Relaxed surfaces of LiOSH3 (Pmn21)

Miller indices refer to the conventional cell with roughly a = 4.2 Å, b = 6.6 Å, c = 5.1 Å. A slab's termination, or an adsorbate's site, needn't be the most stable one. Unless it was free, the lattice is the bulk crystal's, which may come from another functional.

A (010) slab (12 H, 4 Li, 4 O and 4 S atoms), relaxed in r2SCAN+rVV10:
24
Lattice="4.2564 0 0 0 5.1787 0 0 0 25.5879" pbc="T T F"
Li 2.128 1.682 7.569
S 0 0.58 7.683
H 1.357 4.032 8.02
H 2.899 4.032 8.02
O 2.128 3.436 8.146
H 0 1.028 8.958
H 2.128 4.466 10.243
O 0 2.294 10.826
H 0.76 2.887 10.976
H 3.496 2.887 10.976
S 2.128 4.705 11.569
Li 0 0.703 11.882
Li 2.128 3.292 13.706
S 0 2.116 14.019
H 1.368 0.297 14.612
H 2.888 0.297 14.612
O 2.128 4.883 14.762
H 0 1.877 15.345
H 2.128 3.617 16.63
O 0 0.847 17.442
H 0.771 1.442 17.568
H 3.485 1.442 17.568
S 2.128 3.17 17.905
Li 0 4.272 18.019

A (010) slab (18 H, 6 Li, 6 O and 6 S atoms), relaxed in r2SCAN+rVV10 with the first 14 atoms held:
36
Lattice="4.2564 0 0 0 5.1787 0 0 0 32.3105" pbc="T T F"
Li 0 5.123 11.835
Li 2.128 2.533 13.753
S 0 1.35 14.068
H 1.358 4.772 14.568
H 2.899 4.772 14.568
O 2.128 4.172 14.749
H 0 1.349 15.433
H 2.128 3.938 16.877
O 0 1.583 17.561
H 0.77 2.183 17.742
H 3.486 2.183 17.742
S 2.128 3.94 18.243
Li 0 5.123 18.558
Li 2.128 2.533 20.475
Li 2.128 1.158 7.511
S 0 0.058 7.629
H 1.357 3.512 7.947
H 2.9 3.512 7.947
O 2.128 2.915 8.068
H 0 0.486 8.91
H 2.128 3.744 10.222
O 0 1.569 10.857
H 0.761 2.158 11.025
H 3.496 2.158 11.025
S 2.128 3.954 11.555
S 0 1.364 20.755
H 1.368 4.748 21.286
H 2.889 4.748 21.286
O 2.128 4.158 21.453
H 0 1.155 22.088
H 2.128 3.075 23.4
O 0 0.326 24.242
H 0.771 0.923 24.364
H 3.485 0.923 24.364
S 2.128 2.648 24.682
Li 0 3.747 24.799
